Relaxed crystal structures

In7SnO12 (R-3), relaxed in r2SCAN:
{"group": "R-3", "cell": {"a": 9.208, "c": 10.868}, "sites": [["In", "18f", 0.0415, 0.2677, 0.2099], ["Sn", "3a", 0, 0, 0], ["In", "3b", 0, 0, 0.5], ["O", "18f", 0.0285, 0.1852, 0.8774], ["O", "18f", 0.0238, 0.2187, 0.4029]]}

Ga7GeO12 (R-3), relaxed in r2SCAN:
{"group": "R-3", "cell": {"a": 8.429, "c": 9.95}, "sites": [["Ga", "18f", 0.0436, 0.2678, 0.2099], ["Ge", "3a", 0, 0, 0], ["Ga", "3b", 0, 0, 0.5], ["O", "18f", 0.0239, 0.1851, 0.8779], ["O", "18f", 0.021, 0.2131, 0.3993]]}

In7HfO12 (R-3), relaxed in r2SCAN:
{"group": "R-3", "cell": {"a": 9.259, "c": 10.803}, "sites": [["In", "18f", 0.0417, 0.2694, 0.2089], ["Hf", "3a", 0, 0, 0], ["In", "3b", 0, 0, 0.5], ["O", "18f", 0.0288, 0.1871, 0.8785], ["O", "18f", 0.0246, 0.2181, 0.4025]]}

In7GeO12 (R-3), relaxed in r2SCAN:
{"group": "R-3", "cell": {"a": 9.16, "c": 10.595}, "sites": [["In", "18f", 0.0398, 0.2645, 0.2054], ["Ge", "3a", 0, 0, 0], ["In", "3b", 0, 0, 0.5], ["O", "18f", 0.0302, 0.1791, 0.8876], ["O", "18f", 0.025, 0.2212, 0.4031]]}

ZnIn6SbO12 (R-3), relaxed in r2SCAN:
{"group": "R-3", "cell": {"a": 9.141, "c": 10.776}, "sites": [["In", "18f", 0.0468, 0.2753, 0.2119], ["Sb", "3a", 0, 0, 0], ["Zn", "3b", 0, 0, 0.5], ["O", "18f", 0.0322, 0.1836, 0.8809], ["O", "18f", 0.0211, 0.2165, 0.4036]]}

In6GaSnO12 (R-3), relaxed in r2SCAN:
{"group": "R-3", "cell": {"a": 9.057, "c": 10.87}, "sites": [["In", "18f", 0.0449, 0.2707, 0.2127], ["Sn", "3a", 0, 0, 0], ["Ga", "3b", 0, 0, 0.5], ["O", "18f", 0.0268, 0.1866, 0.8775], ["O", "18f", 0.0236, 0.2035, 0.4043]]}

TlPbIn6O12 (R-3), relaxed in r2SCAN:
{"group": "R-3", "cell": {"a": 9.296, "c": 11.061}, "sites": [["In", "18f", 0.0416, 0.2673, 0.2105], ["Pb", "3a", 0, 0, 0], ["Tl", "3b", 0, 0, 0.5], ["O", "18f", 0.027, 0.1887, 0.8673], ["O", "18f", 0.0221, 0.225, 0.4013]]}

YIn6HfO12 (R-3), relaxed in r2SCAN:
{"group": "R-3", "cell": {"a": 9.353, "c": 10.78}, "sites": [["In", "18f", 0.0391, 0.2677, 0.2074], ["Hf", "3a", 0, 0, 0], ["Y", "3b", 0, 0, 0.5], ["O", "18f", 0.0287, 0.186, 0.8782], ["O", "18f", 0.0246, 0.2238, 0.4013]]}

In7SnO12 (Pa-3), relaxed in r2SCAN:
{"group": "Pa-3", "cell": {"a": 10.196}, "sites": [["Sn", "4a", 0, 0, 0], ["In", "4b", 0.5, 0.5, 0.5], ["In", "24d", 0.2829, 0.0027, 0.2503], ["O", "24d", 0.1372, 0.127, 0.9116], ["O", "24d", 0.6375, 0.6352, 0.4011]]}

In7SnO12 (R-3), relaxed in r2SCAN:
{"group": "R-3", "cell": {"a": 11.066, "c": 14.595}, "sites": [["Sn", "6c", 0, 0, 0.3527], ["In", "6c", 0, 0, 0.1385], ["In", "18f", 0.5012, 0.0008, 0.3577], ["In", "18f", 0.5003, -0.0001, 0.1419], ["O", "18f", 0.8552, -0.0006, 0.2527], ["O", "18f", 0.3536, 0.0001, 0.2483], ["O", "18f", 0.8546, 0.5018, 0.2496], ["O", "18f", 0.349, 0.5059, 0.2525]]}

In7SnO12 (R-3), relaxed in r2SCAN:
{"group": "R-3", "cell": {"a": 9.159, "c": 11.026}, "sites": [["In", "18f", 0.0392, 0.2628, 0.2107], ["In", "3a", 0, 0, 0], ["Sn", "3b", 0, 0, 0.5], ["O", "18f", 0.0234, 0.189, 0.8721], ["O", "18f", 0.0273, 0.2078, 0.4025]]}
